Relaxed surfaces of CaNi2As2 (I4/mmm)

Miller indices refer to the conventional cell with roughly a = 4.0 Å, c = 9.9 Å. A slab's termination, or an adsorbate's site, needn't be the most stable one. Unless it was free, the lattice is the bulk crystal's, which may come from another functional.

A (103) slab (12 As, 6 Ca and 12 Ni atoms), relaxed in r2SCAN:
30
Lattice="4.0552 0 0 -2.0276 7.8536 0 0 0 29.128" pbc="T T F"
As 0 6.901 7.848
Ni 2.028 1.353 7.952
As 0 2.329 8.123
Ca 2.028 4.676 8.183
Ni 2.028 7.823 8.627
Ni 0 6.184 10.103
As 0 3.89 10.4
Ca 2.028 1.519 10.718
As 2.028 6.98 10.878
Ni 2.028 4.656 11.338
Ni 0 3.151 12.624
As 0 0.839 13.007
Ca 0 6.28 13.273
As 2.028 3.872 13.551
Ni 2.028 1.549 13.936
Ni 0 0.025 15.192
As 2.028 5.557 15.577
Ca 0 3.148 15.855
As 2.028 0.736 16.121
Ni 0 6.277 16.504
Ni 2.028 4.772 17.79
As 2.028 2.449 18.25
Ca 0 0.056 18.41
As 0 5.539 18.728
Ni 0 3.244 19.025
Ni 2.028 1.605 20.501
Ca 2.028 4.752 20.945
As 0 7.099 21.005
Ni 0 0.222 21.176
As 0 2.527 21.28

A (105) slab (24 As, 12 Ca and 24 Ni atoms), relaxed in r2SCAN:
60
Lattice="8.1104 0 0 -2.0276 11.2897 0 0 0 25.7263" pbc="T T F"
Ca -0.008 0.201 7.756
As 2.026 2.309 7.942
As 6.056 2.295 7.971
Ni 6.067 4.544 8.409
Ni 2.02 4.555 8.412
Ni -0.011 3.08 8.791
Ni 4.036 3.069 8.787
As -0.013 5.444 8.77
As 4.047 5.437 8.797
Ca 2.021 7.661 9.346
As -0.017 9.927 9.343
As 4.071 9.91 9.349
Ca 6.081 7.645 9.395
Ni 2.062 0.892 9.843
Ni 6.073 0.869 9.874
Ni 2.028 10.498 10.519
Ni 6.084 10.508 10.589
As 0.01 1.614 10.689
As 4.065 1.627 10.714
Ca 2.022 3.98 11.132
Ca 6.088 3.97 11.128
As 4.045 6.447 11.342
As -0.002 6.47 11.324
Ni 4.034 8.844 11.434
Ni 0.025 8.869 11.428
Ni 6.076 6.812 12.437
Ni 2.019 6.885 12.432
As 6.084 9.188 12.522
As 2.03 9.259 12.553
Ca 2.017 0.368 12.857
Ca 6.094 0.362 12.869
As -0.001 2.832 13.204
As 4.053 2.761 13.174
Ni 4.063 5.135 13.294
Ni 0.007 5.208 13.289
Ni 2.048 3.176 14.292
Ni 6.058 3.152 14.299
As 2.037 5.573 14.384
As 6.085 5.55 14.403
Ca 4.061 8.04 14.595
Ca -0.005 8.05 14.598
As 2.018 10.393 15.013
As 6.073 10.406 15.037
Ni -0.001 1.512 15.137
Ni 4.055 1.522 15.208
Ni 4.02 11.128 15.883
Ni 0.01 11.151 15.852
Ca 0.002 4.376 16.332
As 2.012 2.11 16.377
As 6.099 2.093 16.384
Ca 4.062 4.359 16.381
As 2.036 6.583 16.929
Ni 6.093 8.94 16.935
Ni 2.046 8.951 16.939
As 6.096 6.576 16.957
Ni 0.016 7.476 17.317
Ni 4.063 7.465 17.315
As 0.027 9.726 17.755
As 4.057 9.711 17.785
Ca 0.008 0.529 17.97

A (001) slab (12 As, 6 Ca and 12 Ni atoms), relaxed in r2SCAN:
30
Lattice="4.0552 0 0 0 8.1104 0 0 0 29.9232" pbc="T T F"
Ca 0 8.109 7.852
As 2.028 2.015 8.733
As 2.028 6.101 8.743
Ni 2.028 4.054 9.931
Ni 2.028 0.008 10.049
Ni 0 2.055 9.972
Ni 0 6.057 9.98
As 0 0.003 11.143
As 0 4.054 11.133
Ca 2.028 2.033 12.469
Ca 2.028 6.078 12.467
As 0 0 13.812
As 0 4.052 13.782
Ni 2.028 0.008 14.965
Ni 0 2.032 14.967
Ni 2.028 4.051 14.957
Ni 0 6.075 14.958
As 2.028 2.031 16.141
As 2.028 6.083 16.111
Ca 0 0.004 17.456
Ca 0 4.05 17.455
As 2.028 2.029 18.79
As 2.028 6.08 18.78
Ni 2.028 0.026 19.944
Ni 0 6.075 19.874
Ni 0 2.029 19.992
Ni 2.028 4.028 19.951
As 0 4.068 21.19
As 0 8.092 21.18
Ca 2.028 6.084 22.072

A (102) slab (14 As, 7 Ca and 14 Ni atoms), relaxed in r2SCAN:
35
Lattice="4.0552 0 0 0 12.8255 0 0 0 25.9244" pbc="T T F"
As 0 4.934 7.511
Ca 2.028 2.538 8.339
Ni 2.028 5.388 8.41
As 0 0.28 8.782
Ni 2.028 12.102 8.811
As 2.028 9.814 8.867
Ca 0 7.631 9.557
Ni 0 10.807 9.651
Ni 0 4.519 9.812
As 0 2.268 10.665
As 2.028 5.268 10.665
Ni 2.028 9.706 11.172
Ca 2.028 0.002 11.497
Ni 2.028 3.065 11.546
As 0 10.467 12.015
As 2.028 7.536 12.066
Ni 0 8.282 12.944
Ni 0 1.983 12.981
Ca 0 5.132 12.962
As 2.028 2.729 13.859
As 0 12.623 13.909
Ni 2.028 7.199 14.378
Ca 2.028 10.262 14.428
Ni 2.028 0.559 14.752
As 2.028 4.997 15.26
As 0 7.997 15.259
Ni 0 5.746 16.113
Ni 0 12.283 16.274
Ca 0 2.634 16.368
As 2.028 0.451 17.058
As 0 9.985 17.142
Ni 2.028 10.988 17.113
Ni 2.028 4.877 17.515
Ca 2.028 7.726 17.585
As 0 5.331 18.413
